Relaxed structures: I4/mmm HfH2(101) on P63mc AlN(11-20)

6 cells of HfH2(101) on 2 of AlN(11-20), with [10-1] along [1-100]; the film is strained by −2.7% and −3.9% in the plane and +3.7% along its normal. The learned potential PET-MAD placed the film on the substrate, for up to three pairs of terminations. DFT then relaxed up to 6 Å on each side of the interface, with the rest of the substrate held and the rest of the film rigid, and the same atoms of each slab alone.

The interface (48 Al, 48 H, 24 Hf and 48 N atoms), relaxed in r2SCAN+rVV10:
168
Lattice="0 5.3721 0 -9.9436 0 0 0 0 43.2" pbc="T T F"
N -6.837 0.896 7.197
N -1.865 0.896 7.197
N -9.321 4.478 7.198
N -4.349 4.478 7.198
Al -5.074 0.734 7.369
Al -0.103 0.734 7.369
Al -7.559 4.64 7.365
Al -2.587 4.64 7.365
N -9.352 1.79 8.718
Al -7.456 1.804 8.681
N -4.381 1.79 8.718
Al -2.484 1.804 8.681
N -6.867 3.582 8.716
Al -4.971 3.568 8.68
N -1.895 3.582 8.716
Al 0.001 3.568 8.68
N -6.881 0.905 10.274
Al -4.981 0.891 10.293
N -1.909 0.905 10.274
Al -0.009 0.891 10.293
N -9.366 4.468 10.273
Al -7.466 4.482 10.291
N -4.394 4.468 10.273
Al -2.494 4.482 10.291
N -9.361 1.79 11.826
Al -7.466 1.794 11.828
N -4.389 1.79 11.826
Al -2.494 1.794 11.828
N -6.876 3.582 11.825
Al -4.98 3.579 11.828
N -1.904 3.582 11.825
Al -0.009 3.579 11.828
N -6.878 0.895 13.374
Al -4.98 0.895 13.374
N -1.906 0.895 13.374
Al -0.008 0.895 13.374
N -9.364 4.477 13.374
Al -7.466 4.477 13.374
N -4.392 4.477 13.374
Al -2.494 4.477 13.374
N -9.364 1.791 14.925
Al -7.466 1.791 14.925
N -4.392 1.791 14.925
Al -2.494 1.791 14.925
N -6.878 3.581 14.925
Al -4.98 3.581 14.925
N -1.906 3.581 14.925
Al -0.008 3.581 14.925
N -6.878 0.895 16.476
Al -4.98 0.895 16.476
N -1.906 0.895 16.476
Al -0.008 0.895 16.476
N -9.364 4.477 16.476
Al -7.466 4.477 16.476
N -4.392 4.477 16.476
Al -2.494 4.477 16.476
N -9.364 1.791 18.027
Al -7.466 1.791 18.027
N -4.392 1.791 18.027
Al -2.494 1.791 18.027
N -6.878 3.581 18.027
Al -4.98 3.581 18.027
N -1.906 3.581 18.027
Al -0.008 3.581 18.027
N -6.877 0.9 19.581
Al -4.977 0.892 19.57
N -1.902 0.894 19.576
Al -0.005 0.895 19.597
N -9.364 4.471 19.596
Al -7.472 4.479 19.586
N -4.389 4.476 19.558
Al -2.487 4.475 19.573
Al -7.48 1.797 21.128
N -4.385 1.792 21.113
Al -2.477 1.794 21.125
Al -4.999 3.57 21.085
N -1.883 3.578 21.113
N -9.366 1.776 21.168
Al -9.934 3.578 21.168
N -6.899 3.593 21.151
Al -5.006 0.868 22.636
N -4.364 4.495 22.566
Al -2.494 4.49 22.633
N -6.89 0.906 22.682
N -1.866 0.881 22.68
Al -9.911 0.891 22.78
N -9.373 4.453 22.78
Al -7.459 4.49 22.755
Al -4.831 3.562 24.083
N -4.407 1.708 24.161
Al -2.553 1.767 24.151
Al -7.426 1.928 24.156
N -6.681 3.613 24.204
N -2.071 3.552 24.165
N -9.306 1.829 24.307
Al -0.158 3.543 24.297
H -2.733 0.294 25.726
H -6.495 0.369 25.724
H -9.56 0.109 26.034
H -8.174 3.034 26.149
H -4.622 2.992 26.089
Hf -4.59 1.056 26.24
H -0.965 2.941 26.183
Hf -2.782 3.757 26.324
Hf -6.389 3.816 26.385
Hf -1.229 1.097 26.759
Hf -8.001 1.161 26.768
Hf -9.559 3.952 27.149
H -6.219 1.929 27.342
H -4.581 4.608 27.281
H -2.98 1.906 27.36
H -1.414 4.627 27.51
H -7.8 4.689 27.523
H -9.596 1.974 27.576
H -4.601 0.993 28.602
H -6.227 3.662 28.683
H -2.976 3.654 28.669
H -7.863 0.931 28.806
H -1.347 0.916 28.785
H -9.577 3.549 29.079
Hf -2.985 1.811 29.446
Hf -4.599 4.521 29.405
Hf -6.216 1.815 29.453
Hf -9.577 1.652 29.56
Hf -7.851 4.436 29.577
Hf -1.355 4.427 29.573
H -4.599 2.657 30.238
H -1.299 2.55 30.296
H -7.91 2.554 30.297
H -9.577 5.201 30.347
H -6.215 5.327 30.269
H -2.986 5.325 30.27
H -9.576 1.609 31.595
H -6.261 1.609 31.595
H -2.946 1.609 31.595
H -7.918 4.295 31.595
H -4.604 4.295 31.595
H -1.289 4.295 31.595
Hf -7.918 2.434 32.34
Hf -4.604 2.434 32.34
Hf -1.289 2.434 32.34
Hf -9.576 5.12 32.34
Hf -6.261 5.12 32.34
Hf -2.946 5.12 32.34
H -7.915 0.566 33.144
H -4.601 0.566 33.144
H -1.286 0.566 33.144
H -9.573 3.252 33.144
H -6.258 3.252 33.144
H -2.944 3.252 33.144
H -7.915 2.23 34.421
H -4.601 2.23 34.421
H -1.286 2.23 34.421
H -9.573 4.916 34.421
H -6.258 4.916 34.421
H -2.944 4.916 34.421
Hf -7.913 0.355 35.183
Hf -4.599 0.355 35.183
Hf -1.284 0.355 35.183
Hf -9.571 3.042 35.183
Hf -6.256 3.042 35.183
Hf -2.942 3.042 35.183
H -9.569 1.196 36.041
H -6.255 1.196 36.041
H -2.94 1.196 36.041
H -7.912 3.882 36.041
H -4.598 3.882 36.041
H -1.283 3.882 36.041

The strained slab of I4/mmm HfH2(101) alone (48 H and 24 Hf atoms), relaxed in r2SCAN+rVV10:
72
Lattice="0 5.3721 0 -9.9436 0 0 0 0 24" pbc="T T F"
H -9.648 0.51 6.832
H -6.333 0.51 6.832
H -3.019 0.51 6.832
H -7.99 3.196 6.832
H -4.676 3.196 6.832
H -1.361 3.196 6.832
Hf -7.99 1.368 7.753
Hf -4.676 1.368 7.754
Hf -1.361 1.368 7.753
Hf -9.648 4.054 7.753
Hf -6.333 4.054 7.753
Hf -3.019 4.054 7.754
H -9.647 2.189 8.49
H -6.333 2.189 8.49
H -3.018 2.189 8.491
H -7.99 4.875 8.49
H -4.676 4.875 8.491
H -1.361 4.875 8.491
H -7.989 1.216 9.761
H -4.675 1.216 9.761
H -1.36 1.216 9.761
H -9.646 3.902 9.761
H -6.332 3.902 9.761
H -3.017 3.902 9.761
Hf -9.646 2.033 10.578
Hf -6.332 2.033 10.577
Hf -3.017 2.033 10.577
Hf -7.989 4.719 10.577
Hf -4.675 4.718 10.577
Hf -1.36 4.719 10.577
H -9.646 0.166 11.338
H -6.331 0.165 11.338
H -3.017 0.165 11.338
H -7.989 2.852 11.338
H -4.674 2.851 11.338
H -1.359 2.852 11.338
H -9.644 1.83 12.644
H -6.329 1.83 12.644
H -3.014 1.83 12.644
H -7.986 4.516 12.644
H -4.672 4.516 12.644
H -1.357 4.516 12.644
Hf -7.986 2.655 13.39
Hf -4.672 2.655 13.39
Hf -1.357 2.655 13.39
Hf -9.644 5.341 13.39
Hf -6.329 5.341 13.39
Hf -3.014 5.341 13.39
H -7.984 0.787 14.193
H -4.669 0.787 14.193
H -1.354 0.787 14.193
H -9.641 3.473 14.193
H -6.326 3.473 14.193
H -3.012 3.473 14.193
H -7.983 2.451 15.471
H -4.669 2.451 15.471
H -1.354 2.451 15.471
H -9.641 5.137 15.471
H -6.326 5.137 15.471
H -3.012 5.137 15.471
Hf -7.982 0.576 16.232
Hf -4.667 0.576 16.232
Hf -1.352 0.576 16.232
Hf -9.639 3.262 16.232
Hf -6.324 3.262 16.232
Hf -3.01 3.262 16.232
H -9.637 1.417 17.091
H -6.323 1.417 17.091
H -3.008 1.417 17.091
H -7.98 4.103 17.091
H -4.666 4.103 17.091
H -1.351 4.103 17.091
